Relaxed structures: R-3m CaGa2As2(10-14) on Fd-3m Si(100)

2 cells of CaGa2As2(10-14) on 5 of Si(100), with [1-210] along [011]; the film is strained by +1.2% and −3.4% in the plane and +0.3% along its normal. The learned potential PET-MAD placed the film on the substrate, for up to three pairs of terminations. DFT then relaxed up to 6 Å on each side of the interface, with the rest of the substrate held and the rest of the film rigid, and the same atoms of each slab alone.

The interface (32 As, 16 Ca, 32 Ga, 10 H and 85 Si atoms), relaxed in r2SCAN+rVV10:
175
Lattice="3.8403 0 0 0 19.2015 0 0 0 60.48" pbc="T T F"
H 1.923 1.659 6.952
H 1.923 5.5 6.952
H 1.923 9.34 6.952
H 1.923 13.18 6.952
H 1.923 17.021 6.952
H 1.915 3.691 8.102
H 1.915 7.531 8.102
H 1.915 11.371 8.102
H 1.915 15.211 8.102
H 1.915 19.052 8.102
Si 1.92 2.223 8.326
Si 1.92 6.063 8.326
Si 1.92 9.904 8.326
Si 1.92 13.744 8.326
Si 1.92 17.584 8.326
Si 3.839 1.895 9.617
Si 3.839 5.736 9.617
Si 3.839 9.576 9.617
Si 3.839 13.416 9.617
Si 3.839 17.257 9.617
Si 0 3.818 10.974
Si 0 7.658 10.974
Si 0 11.498 10.974
Si 0 15.339 10.974
Si 0 19.179 10.974
Si 1.92 0.002 12.33
Si 1.92 3.842 12.33
Si 1.92 7.683 12.33
Si 1.92 11.523 12.33
Si 1.92 15.363 12.33
Si 1.92 1.92 13.684
Si 1.92 5.76 13.684
Si 1.92 9.601 13.684
Si 1.92 13.441 13.684
Si 1.92 17.281 13.684
Si 0 1.92 15.042
Si 0 5.76 15.042
Si 0 9.601 15.042
Si 0 13.441 15.042
Si 0 17.281 15.042
Si 0 0 16.4
Si 0 3.84 16.4
Si 0 7.681 16.4
Si 0 11.521 16.4
Si 0 15.361 16.4
Si 1.92 0 17.758
Si 1.92 3.84 17.758
Si 1.92 7.681 17.758
Si 1.92 11.521 17.758
Si 1.92 15.361 17.758
Si 1.92 1.92 19.115
Si 1.92 5.76 19.115
Si 1.92 9.601 19.115
Si 1.92 13.441 19.115
Si 1.92 17.281 19.115
Si 0 1.92 20.473
Si 0 5.76 20.473
Si 0 9.601 20.473
Si 0 13.441 20.473
Si 0 17.281 20.473
Si 0 0 21.831
Si 0 3.84 21.831
Si 0 7.681 21.831
Si 0 11.521 21.831
Si 0 15.361 21.831
Si 1.92 0 23.189
Si 1.92 3.84 23.189
Si 1.92 7.681 23.189
Si 1.92 11.521 23.189
Si 1.92 15.361 23.189
Si 1.92 1.92 24.546
Si 1.92 5.76 24.546
Si 1.92 9.601 24.546
Si 1.92 13.441 24.546
Si 1.92 17.281 24.546
Si 3.834 1.867 25.91
Si 3.839 9.607 25.929
Si 0.008 13.447 25.886
Si 3.839 17.3 25.875
Si 0 5.787 25.954
Si 3.837 3.792 27.228
Si 0.058 15.391 27.193
Si 3.831 11.544 27.262
Si 3.772 19.153 27.313
Si 0.004 7.729 27.374
Si 1.989 15.384 28.521
Si 1.917 3.784 28.579
Si 1.907 11.646 28.619
Si 1.836 19.104 28.723
Si 1.925 7.731 28.8
Si 1.934 1.854 29.935
Si 1.926 5.663 29.939
Si 1.885 13.572 29.931
Si 2.301 17.17 29.988
Si 1.915 9.838 30.081
Ga 3.801 14.106 31.29
Ga 0.018 5.172 31.545
As 1.938 15.973 32.068
As 1.989 1.56 32.248
Ca 0.122 18.393 32.177
As 1.925 10.707 32.349
Ca 0.017 8.525 32.431
As 1.944 6.42 32.628
Ga 0.064 3.103 32.829
Ga 0.007 12.329 32.895
Ga 2.003 16.448 34.62
Ga 1.966 6.824 35.022
As 0.074 17.909 35.218
Ca 1.983 0.956 35.332
As 0.056 3.204 35.364
As 0.045 8.291 35.382
Ca 1.965 10.476 35.363
As 0.049 12.731 35.417
Ga 1.972 14.268 35.838
Ga 1.975 4.642 35.975
Ga 0.054 8.514 37.81
Ga 0.054 18.114 37.81
As 1.974 0.388 38.318
As 1.974 9.988 38.318
Ca 0.053 2.639 38.378
As 1.972 4.89 38.439
Ca 0.053 12.24 38.378
As 1.972 14.49 38.439
Ga 0.052 6.363 38.947
Ga 0.052 15.963 38.947
Ga 1.975 0.601 40.833
Ga 1.975 10.202 40.833
As 0.054 2.076 41.341
As 0.054 11.677 41.341
Ca 1.973 4.327 41.401
Ca 1.973 13.928 41.401
As 0.052 6.578 41.461
As 0.052 16.178 41.461
Ga 1.972 8.051 41.97
Ga 1.972 17.652 41.97
Ga 0.054 2.289 43.855
Ga 0.054 11.89 43.855
As 1.974 3.764 44.363
Ca 0.053 6.015 44.423
As 1.974 13.365 44.363
Ca 0.053 15.616 44.423
As 1.972 8.266 44.483
As 1.972 17.867 44.483
Ga 0.052 0.138 44.992
Ga 0.052 9.739 44.992
Ga 1.975 3.977 46.877
Ga 1.975 13.578 46.877
As 0.054 5.452 47.386
Ca 1.973 7.703 47.446
As 0.054 15.053 47.386
Ca 1.973 17.304 47.446
As 0.052 0.353 47.506
As 0.052 9.954 47.506
Ga 1.972 1.826 48.015
Ga 1.972 11.427 48.015
Ga 0.055 5.696 49.883
Ga 0.055 15.297 49.883
As 1.974 7.172 50.385
As 1.974 16.773 50.385
As 1.972 2.079 50.517
Ca 0.051 9.405 50.496
As 1.972 11.68 50.517
Ca 0.051 19.006 50.496
Ga 0.052 3.554 51.026
Ga 0.052 13.155 51.026
Ga 1.972 7.619 52.925
Ga 1.972 17.219 52.925
Ca 1.968 1.515 53.434
Ca 1.968 11.116 53.434
As 0.051 8.973 53.505
As 0.051 18.573 53.505
As 0.047 3.778 53.613
Ga 1.967 5.266 53.574
As 0.047 13.378 53.613
Ga 1.967 14.866 53.574

The strained slab of R-3m CaGa2As2(10-14) alone (32 As, 16 Ca and 32 Ga atoms), relaxed in r2SCAN+rVV10:
80
Lattice="3.8403 0 0 0 19.2015 0 0 0 34.56" pbc="T T F"
As 1.962 6.447 6.601
As 1.962 16.048 6.601
As 1.962 1.264 6.669
Ga 0.042 4.967 6.669
As 1.962 10.865 6.669
Ga 0.042 14.567 6.669
Ca 0.042 8.719 6.764
Ca 0.042 18.32 6.763
Ga 0.042 2.616 7.247
Ga 0.042 12.217 7.247
Ga 1.964 6.727 9.182
Ga 1.964 16.328 9.181
Ca 1.963 0.882 9.678
As 0.043 8.202 9.67
Ca 1.963 10.483 9.678
As 0.043 17.803 9.67
As 0.043 3.126 9.78
As 0.043 12.727 9.78
Ga 1.963 4.584 10.309
Ga 1.963 14.185 10.309
Ga 0.044 8.441 12.177
Ga 0.044 18.042 12.177
As 1.964 0.315 12.685
Ca 0.043 2.567 12.745
As 1.964 9.916 12.685
Ca 0.043 12.167 12.745
As 1.962 4.817 12.805
As 1.962 14.418 12.805
Ga 0.042 6.29 13.314
Ga 0.042 15.891 13.314
Ga 1.964 0.529 15.199
Ga 1.964 10.129 15.199
As 0.043 2.003 15.707
As 0.043 11.604 15.707
Ca 1.963 4.255 15.767
As 0.041 6.505 15.828
Ca 1.963 13.855 15.767
As 0.041 16.106 15.828
Ga 1.962 7.979 16.336
Ga 1.962 17.579 16.336
Ga 0.044 2.217 18.222
Ga 0.044 11.817 18.222
As 1.964 3.692 18.73
As 1.964 13.292 18.73
Ca 0.043 5.943 18.79
Ca 0.043 15.543 18.79
As 1.962 8.194 18.85
As 1.962 17.794 18.85
Ga 0.042 0.066 19.359
Ga 0.042 9.667 19.359
Ga 1.964 3.905 21.244
Ga 1.964 13.505 21.244
As 0.043 5.38 21.752
Ca 1.963 7.631 21.812
As 0.043 14.98 21.752
Ca 1.963 17.232 21.812
As 0.041 0.281 21.873
As 0.041 9.882 21.873
Ga 1.962 1.754 22.381
Ga 1.962 11.355 22.381
Ga 0.044 5.624 24.249
Ga 0.044 15.224 24.249
As 1.963 7.099 24.752
As 1.963 16.7 24.752
As 1.961 2.007 24.884
Ca 0.041 9.333 24.863
As 1.961 11.608 24.884
Ca 0.041 18.934 24.863
Ga 0.042 3.482 25.393
Ga 0.042 13.082 25.393
Ga 1.961 7.546 27.291
Ga 1.961 17.147 27.291
Ca 1.958 1.443 27.801
Ca 1.958 11.044 27.801
Ga 1.956 5.193 27.94
As 0.04 8.9 27.872
Ga 1.956 14.794 27.94
As 0.04 18.501 27.872
As 0.037 3.705 27.979
As 0.037 13.306 27.979
